Relaxed structures: Fm-3m NbC(100) on Fm-3m Cu(100)

8 cells of NbC(100) on 13 of Cu(100), with [010] along [015]; the film is strained by +1.7% and +1.7% in the plane and −0.3% along its normal. The learned potential PET-MAD placed the film on the substrate, for up to three pairs of terminations. DFT then relaxed up to 6 Å on each side of the interface, with the rest of the substrate held and the rest of the film rigid, and the same atoms of each slab alone.

The interface (48 C, 91 Cu and 48 Nb atoms), relaxed in r2SCAN+rVV10:
187
Lattice="-7.5718 -5.0479 0 5.0479 -7.5718 0 0 0 38.4" pbc="T T F"
Cu -2.524 -10.097 7.267
Cu 0 -10.097 7.267
Cu -5.048 -7.573 7.267
Cu -2.524 -7.573 7.267
Cu 0 -7.573 7.267
Cu 2.524 -7.573 7.267
Cu -5.048 -5.049 7.267
Cu -2.524 -5.049 7.267
Cu 0 -5.049 7.267
Cu 2.524 -5.049 7.267
Cu -2.524 -2.525 7.267
Cu 0 -2.525 7.267
Cu 0 -0.001 7.267
Cu -1.263 -11.359 8.985
Cu -3.787 -8.835 8.985
Cu -1.263 -8.835 8.985
Cu 1.261 -8.835 8.985
Cu -6.31 -6.311 8.985
Cu -3.787 -6.311 8.985
Cu -1.263 -6.311 8.985
Cu 1.261 -6.311 8.985
Cu 3.785 -6.311 8.985
Cu -3.787 -3.787 8.985
Cu -1.263 -3.787 8.985
Cu 1.261 -3.787 8.985
Cu -1.263 -1.263 8.985
Cu -2.523 -10.095 10.763
Cu 0.001 -10.095 10.763
Cu -5.047 -7.571 10.763
Cu -2.523 -7.571 10.763
Cu 0.001 -7.571 10.763
Cu 2.525 -7.571 10.763
Cu -7.571 -5.047 10.763
Cu -5.047 -5.047 10.763
Cu -2.523 -5.047 10.763
Cu 0.001 -5.047 10.763
Cu 2.525 -5.047 10.763
Cu -2.523 -2.523 10.763
Cu 0.001 -2.523 10.763
Cu -1.262 -11.358 12.517
Cu -3.786 -8.834 12.517
Cu -1.262 -8.834 12.517
Cu 1.262 -8.834 12.517
Cu -6.31 -6.31 12.517
Cu -3.786 -6.31 12.517
Cu -1.262 -6.31 12.517
Cu 1.262 -6.31 12.517
Cu 3.786 -6.31 12.517
Cu -3.786 -3.786 12.517
Cu -1.262 -3.786 12.517
Cu 1.262 -3.786 12.517
Cu -1.262 -1.262 12.517
Cu -2.477 -10.091 14.264
Cu 0.066 -10.082 14.322
Cu 0 -7.577 14.284
Cu 2.507 -7.645 14.277
Cu -5.081 -7.524 14.265
Cu -2.5 -7.502 14.271
Cu -7.538 -5.09 14.264
Cu -0.068 -5.063 14.311
Cu 2.485 -5.058 14.264
Cu -5.008 -5.026 14.307
Cu -0.048 -2.534 14.299
Cu -2.536 -5.015 14.364
Cu -2.517 -2.557 14.371
Cu -3.779 -8.757 15.855
Cu 3.797 -6.394 15.871
Cu -1.171 -11.349 16.019
Cu -1.216 -8.777 16.031
Cu 1.22 -6.373 16.01
Cu 1.16 -3.784 15.985
Cu -6.317 -6.302 16.061
Cu -3.812 -6.253 16.142
Cu 1.323 -8.833 16.197
Cu -1.318 -6.313 16.177
Cu -1.233 -1.321 16.16
Cu -1.291 -3.831 16.278
Cu -3.764 -3.746 16.292
Cu 2.579 -5.013 17.428
Cu -2.599 -10.119 17.479
Cu -2.473 -12.531 17.744
Cu -5.097 -7.663 17.691
Cu -2.702 -7.765 17.882
Cu 0.009 -7.558 17.873
Cu 2.702 -7.36 17.901
Cu -0.148 -9.969 17.986
Cu 0.156 -5.165 17.953
Cu -5.152 -5.016 17.986
Cu 0.111 -2.594 17.987
Cu -2.581 -5.184 18.084
Cu -2.457 -2.416 18.087
C -0.304 -9.222 19.946
C -3.414 -8.546 19.907
C 3.45 -6.718 19.905
C 0.31 -6.039 19.913
C -5.982 -4.817 19.936
C 0.941 -2.862 19.933
C -2.799 -5.416 20.048
Nb 2.207 -4.786 20.04
Nb -2.178 -10.479 20.087
Nb -4.68 -6.689 20.13
Nb -4.07 -3.575 20.122
C -2.215 -2.268 20.052
Nb 1.542 -8.005 20.154
Nb -1.53 -7.26 20.179
Nb -0.952 -4.105 20.151
Nb -0.352 -0.992 20.166
C -2.205 -10.477 22.203
Nb -3.526 -8.644 22.229
C 1.576 -7.943 22.244
C -1.561 -7.312 22.249
C -4.716 -6.691 22.23
Nb 3.424 -6.593 22.231
Nb 0.415 -5.989 22.246
C 2.224 -4.781 22.185
Nb -5.921 -4.743 22.243
C -0.927 -4.148 22.247
C -4.098 -3.54 22.243
Nb 1.026 -2.964 22.236
C -0.31 -0.997 22.241
Nb -0.275 -9.306 22.255
Nb -2.88 -5.355 22.279
Nb -2.286 -2.311 22.284
Nb -2.196 -10.466 24.413
Nb 1.58 -7.948 24.429
Nb -1.566 -7.305 24.419
Nb -4.724 -6.688 24.427
Nb 2.215 -4.797 24.422
Nb -0.931 -4.155 24.436
Nb -4.092 -3.533 24.448
Nb -0.312 -1.002 24.418
C -0.314 -9.207 24.466
C -3.451 -8.571 24.452
C 3.48 -6.692 24.453
C 0.321 -6.05 24.461
C -2.822 -5.432 24.481
C -5.992 -4.798 24.463
C 0.952 -2.89 24.458
C -2.193 -2.259 24.483
C -2.199 -10.469 26.697
Nb -0.306 -9.207 26.697
Nb -3.461 -8.576 26.697
C 1.587 -7.945 26.697
C -1.568 -7.314 26.697
C -4.723 -6.683 26.697
Nb 3.48 -6.683 26.697
Nb 0.325 -6.052 26.697
Nb -2.83 -5.421 26.697
Nb -5.985 -4.79 26.697
C 2.218 -4.79 26.697
C -0.937 -4.159 26.697
C -4.092 -3.528 26.697
Nb 0.956 -2.897 26.697
Nb -2.199 -2.266 26.697
C -0.306 -1.004 26.697
Nb -2.197 -10.47 28.885
C -0.304 -9.208 28.946
C -3.458 -8.577 28.946
Nb 1.589 -7.946 28.885
Nb -1.566 -7.315 28.885
Nb -4.721 -6.684 28.885
C 3.482 -6.684 28.946
C 0.327 -6.053 28.946
C -2.828 -5.422 28.946
C -5.982 -4.791 28.946
Nb 2.22 -4.791 28.885
Nb -0.935 -4.16 28.885
Nb -4.09 -3.529 28.885
C 0.958 -2.898 28.946
C -2.196 -2.267 28.946
Nb -0.304 -1.005 28.885
Nb -0.303 -9.206 30.996
Nb -3.458 -8.575 30.996
Nb 3.483 -6.682 30.996
Nb 0.328 -6.051 30.996
Nb -2.827 -5.42 30.996
Nb -5.982 -4.789 30.996
Nb 0.959 -2.896 30.996
Nb -2.196 -2.265 30.996
C -2.196 -10.471 31.199
C 1.59 -7.947 31.199
C -1.565 -7.316 31.199
C -4.72 -6.685 31.199
C 2.221 -4.792 31.199
C -0.934 -4.161 31.199
C -4.089 -3.53 31.199
C -0.303 -1.006 31.199

The strained slab of Fm-3m NbC(100) alone (48 C and 48 Nb atoms), relaxed in r2SCAN+rVV10:
96
Lattice="-7.5718 -5.0479 0 5.0479 -7.5718 0 0 0 25.6" pbc="T T F"
C -0.287 -9.217 7.213
C -3.452 -8.584 7.213
C 3.491 -6.68 7.213
C 0.346 -6.051 7.213
C -2.819 -5.418 7.214
C -5.964 -4.789 7.213
C 0.975 -2.907 7.213
C -2.19 -2.274 7.213
Nb -2.184 -10.473 7.373
Nb 1.602 -7.949 7.373
Nb -1.553 -7.319 7.35
Nb -4.708 -6.687 7.373
Nb 2.232 -4.794 7.391
Nb -0.922 -4.163 7.373
Nb -4.077 -3.532 7.391
Nb -0.291 -1.009 7.35
C -2.184 -10.473 9.43
C 1.602 -7.949 9.431
C -1.553 -7.318 9.434
C -4.708 -6.687 9.431
C 2.233 -4.794 9.428
C -0.922 -4.163 9.43
C -4.077 -3.532 9.428
C -0.291 -1.008 9.434
Nb -0.341 -9.129 9.481
Nb -3.368 -8.524 9.481
Nb 3.545 -6.768 9.48
Nb 0.262 -6.112 9.48
Nb -2.764 -5.506 9.48
Nb -6.048 -4.85 9.48
Nb 0.921 -2.819 9.482
Nb -2.106 -2.214 9.481
Nb -2.188 -10.475 11.642
Nb 1.602 -7.946 11.639
Nb -1.551 -7.317 11.641
Nb -4.708 -6.684 11.639
Nb 2.235 -4.798 11.641
Nb -0.926 -4.165 11.642
Nb -4.075 -3.536 11.641
Nb -0.29 -1.007 11.641
C -0.286 -9.218 11.691
C -3.454 -8.588 11.691
C 3.49 -6.677 11.691
C 0.348 -6.052 11.691
C -2.82 -5.415 11.691
C -5.961 -4.79 11.691
C 0.976 -2.908 11.691
C -2.191 -2.278 11.691
C -2.184 -10.473 13.92
Nb -0.291 -9.211 13.92
Nb -3.446 -8.58 13.92
C 1.602 -7.949 13.92
C -1.553 -7.318 13.92
C -4.708 -6.687 13.92
Nb 3.495 -6.687 13.92
Nb 0.34 -6.056 13.92
Nb -2.815 -5.425 13.92
Nb -5.97 -4.794 13.92
C 2.233 -4.794 13.92
C -0.922 -4.163 13.92
C -4.077 -3.532 13.92
Nb 0.971 -2.901 13.92
Nb -2.184 -2.27 13.92
C -0.291 -1.008 13.92
Nb -2.182 -10.474 16.108
Nb 1.604 -7.95 16.108
Nb -1.551 -7.319 16.108
Nb -4.706 -6.688 16.108
Nb 2.235 -4.795 16.108
Nb -0.92 -4.164 16.108
Nb -4.075 -3.533 16.108
Nb -0.289 -1.009 16.108
C -0.289 -9.212 16.169
C -3.443 -8.581 16.169
C 3.497 -6.688 16.169
C 0.342 -6.057 16.169
C -2.812 -5.426 16.169
C -5.967 -4.795 16.169
C 0.974 -2.902 16.169
C -2.181 -2.271 16.169
Nb -0.288 -9.21 18.219
Nb -3.443 -8.579 18.219
Nb 3.498 -6.686 18.219
Nb 0.343 -6.055 18.219
Nb -2.812 -5.424 18.219
Nb -5.967 -4.793 18.219
Nb 0.974 -2.9 18.219
Nb -2.181 -2.269 18.219
C -2.18 -10.475 18.422
C 1.605 -7.951 18.422
C -1.549 -7.32 18.422
C -4.704 -6.689 18.422
C 2.236 -4.796 18.422
C -0.918 -4.165 18.422
C -4.074 -3.534 18.422
C -0.287 -1.01 18.422
